Relaxed surfaces of ReGa5Ti2 (P4/mmm)

Miller indices refer to the conventional cell with roughly a = 5.5 Å, c = 3.9 Å. A slab's termination, or an adsorbate's site, needn't be the most stable one. Unless it was free, the lattice is the bulk crystal's, which may come from another functional.

A (100) slab (15 Ga, 3 Re and 6 Ti atoms), relaxed in r2SCAN with the first 8 atoms held:
24
Lattice="4.0168 0 0 0 5.4889 0 0 0 29.7328" pbc="T T F"
Ga 2.008 1.311 12.839
Ga 2.008 4.178 12.839
Re 0 0 14.149
Ti 0 2.744 14.149
Ga 2.008 1.311 15.46
Ga 2.008 4.178 15.46
Ti 0 0 16.894
Ga 0 2.744 16.894
Ga 2.008 1.316 7.452
Ga 2.008 4.173 7.452
Re 0 0 8.608
Ti 0 2.744 8.72
Ga 2.008 1.31 9.993
Ga 2.008 4.179 9.993
Ti 0 0 11.344
Ga 0 2.744 11.434
Ga 2.008 1.31 18.382
Ga 2.008 4.178 18.382
Ti 0 2.744 19.588
Re 0 0 19.65
Ga 2.008 1.364 21.068
Ga 2.008 4.125 21.068
Ti 0 0 22.146
Ga 0 2.744 22.547

A (100) slab (30 Ga, 6 Re and 12 Ti atoms), relaxed in r2SCAN:
48
Lattice="5.4889 0 0 0 8.0336 0 0 0 31.1667" pbc="T T F"
Ga 2.744 0 7.233
Ti 0 0 7.685
Ga 1.352 2.05 8.73
Ga 4.137 2.05 8.73
Ga 1.352 5.984 8.73
Ga 4.137 5.984 8.73
Re 0 4.017 10.008
Re 0 0 10.162
Ti 2.744 4.017 10.157
Ti 2.744 0 10.283
Ga 1.309 2.012 11.376
Ga 4.18 2.012 11.376
Ga 1.309 6.021 11.376
Ga 4.18 6.021 11.376
Ti 0 4.017 12.729
Ti 0 0 12.897
Ga 2.744 0 12.899
Ga 2.744 4.017 12.87
Ga 1.308 2.031 14.274
Ga 4.181 2.031 14.274
Ga 1.308 6.003 14.274
Ga 4.181 6.003 14.274
Re 0 0 15.591
Ti 2.744 0 15.573
Re 0 4.017 15.575
Ti 2.744 4.017 15.594
Ga 1.308 1.986 16.893
Ga 4.181 1.986 16.893
Ga 1.308 6.048 16.893
Ga 4.181 6.048 16.893
Ga 2.744 0 18.297
Ti 0 4.017 18.27
Ga 2.744 4.017 18.267
Ti 0 0 18.437
Ga 1.309 2.005 19.791
Ga 4.18 2.005 19.791
Ga 1.309 6.029 19.791
Ga 4.18 6.029 19.791
Ti 2.744 4.017 20.883
Ti 2.744 0 21.01
Re 0 4.017 21.005
Re 0 0 21.159
Ga 1.352 1.967 22.436
Ga 4.137 1.967 22.436
Ga 1.352 6.066 22.436
Ga 4.137 6.066 22.436
Ti 0 4.017 23.482
Ga 2.744 4.017 23.934

A (201) slab (25 Ga, 5 Re and 10 Ti atoms), relaxed in r2SCAN:
40
Lattice="5.4889 0 0 0 9.7297 0 0 0 23.866" pbc="T T F"
Ga 1.308 0.904 7.142
Ga 4.181 0.904 7.142
Ga 2.744 8.219 7.067
Ga 1.31 5.596 7.309
Ga 4.179 5.596 7.309
Re 0 3.19 7.508
Ti 2.744 3.216 7.608
Ti 0 8.083 7.558
Ti 0 1.79 9.626
Ga 1.31 4.257 9.627
Ga 4.178 4.257 9.627
Ti 2.744 6.62 9.649
Ga 2.744 1.615 9.662
Re 0 6.62 9.651
Ga 1.33 9.03 9.685
Ga 4.159 9.03 9.685
Re 0 0.22 11.933
Ti 2.744 0.22 11.933
Ti 0 5.085 11.933
Ga 2.744 5.085 11.933
Ga 1.314 7.563 11.869
Ga 4.175 7.563 11.869
Ga 1.314 2.607 11.997
Ga 4.175 2.607 11.997
Ga 1.33 1.14 14.181
Ga 4.159 1.14 14.181
Re 0 3.55 14.215
Ti 2.744 3.55 14.217
Ga 1.31 5.913 14.239
Ga 4.178 5.913 14.239
Ti 0 8.38 14.24
Ga 2.744 8.555 14.204
Ti 0 2.087 16.308
Ti 2.744 6.954 16.258
Re 0 6.98 16.358
Ga 1.31 4.574 16.557
Ga 4.179 4.574 16.557
Ga 1.308 9.266 16.724
Ga 4.181 9.266 16.724
Ga 2.744 1.951 16.799

A (101) slab (40 Ga, 8 Re and 16 Ti atoms), relaxed in r2SCAN:
64
Lattice="5.4889 0 0 0 13.6034 0 0 0 27.6661" pbc="T T F"
Ga 2.744 11.729 7.301
Ti 0 11.284 7.625
Ga 1.301 0.246 7.93
Ga 4.188 0.246 7.93
Ga 1.42 7.117 8.256
Ga 4.068 7.117 8.256
Ti 2.744 9.364 8.854
Re 0 2.249 9.023
Re 0 9.174 8.976
Ti 2.744 2.241 9.143
Ga 1.327 4.564 9.53
Ga 4.162 4.564 9.53
Ga 1.325 11.479 9.883
Ga 4.164 11.479 9.883
Ti 0 0.221 10.549
Ga 2.744 0.062 10.594
Ti 0 6.819 10.602
Ga 2.744 6.975 10.612
Ga 1.322 9.297 11.336
Ga 4.167 9.297 11.336
Ga 1.313 2.528 11.384
Ga 4.176 2.528 11.384
Re 0 4.742 12.161
Ti 2.744 4.733 12.163
Re 0 11.514 12.26
Ti 2.744 11.526 12.256
Ga 1.317 0.176 13.031
Ga 4.172 0.176 13.031
Ga 1.308 6.986 13.072
Ga 4.181 6.986 13.072
Ti 0 2.501 13.841
Ga 2.744 9.313 13.815
Ti 0 9.36 13.825
Ga 2.744 2.548 13.851
Ga 1.308 4.875 14.594
Ga 4.181 4.875 14.594
Ga 1.317 11.684 14.635
Ga 4.172 11.684 14.635
Re 0 0.347 15.406
Ti 2.744 0.334 15.41
Re 0 7.119 15.505
Ti 2.744 7.128 15.503
Ga 1.322 2.563 16.33
Ga 4.167 2.563 16.33
Ga 1.313 9.333 16.282
Ga 4.176 9.333 16.282
Ga 2.744 4.886 17.055
Ti 0 5.042 17.064
Ti 0 11.64 17.117
Ga 2.744 11.799 17.072
Ga 1.325 0.382 17.783
Ga 4.164 0.382 17.783
Ga 1.327 7.297 18.136
Ga 4.162 7.297 18.136
Ti 2.744 9.62 18.523
Re 0 9.612 18.643
Re 0 2.686 18.69
Ti 2.744 2.496 18.812
Ga 1.42 4.744 19.41
Ga 4.068 4.744 19.41
Ga 1.301 11.615 19.736
Ga 4.188 11.615 19.736
Ti 0 0.577 20.041
Ga 2.744 0.132 20.365

A (110) slab (15 Ga, 3 Re and 6 Ti atoms), relaxed in r2SCAN with the first 8 atoms held:
24
Lattice="4.0168 0 0 0 7.7625 0 0 0 24.4903" pbc="T T F"
Ga 2.008 3.881 11.231
Ti 0 1.941 11.318
Ti 0 5.822 11.318
Ga 2.008 0 11.406
Re 0 0 13.259
Ga 2.008 1.853 13.259
Ga 0 3.881 13.259
Ga 2.008 5.909 13.259
Ga 2.008 0 7.306
Ga 2.008 3.881 7.368
Ti 0 1.957 7.573
Ti 0 5.805 7.573
Re 0 3.881 9.307
Ga 0 0 9.367
Ga 2.008 2.044 9.358
Ga 2.008 5.718 9.358
Ga 2.008 0 15.226
Ti 0 2.011 15.185
Ti 0 5.752 15.185
Ga 2.008 3.881 15.258
Re 0 3.881 17.004
Ga 2.008 2.135 17.265
Ga 2.008 5.627 17.265
Ga 0 0 17.468
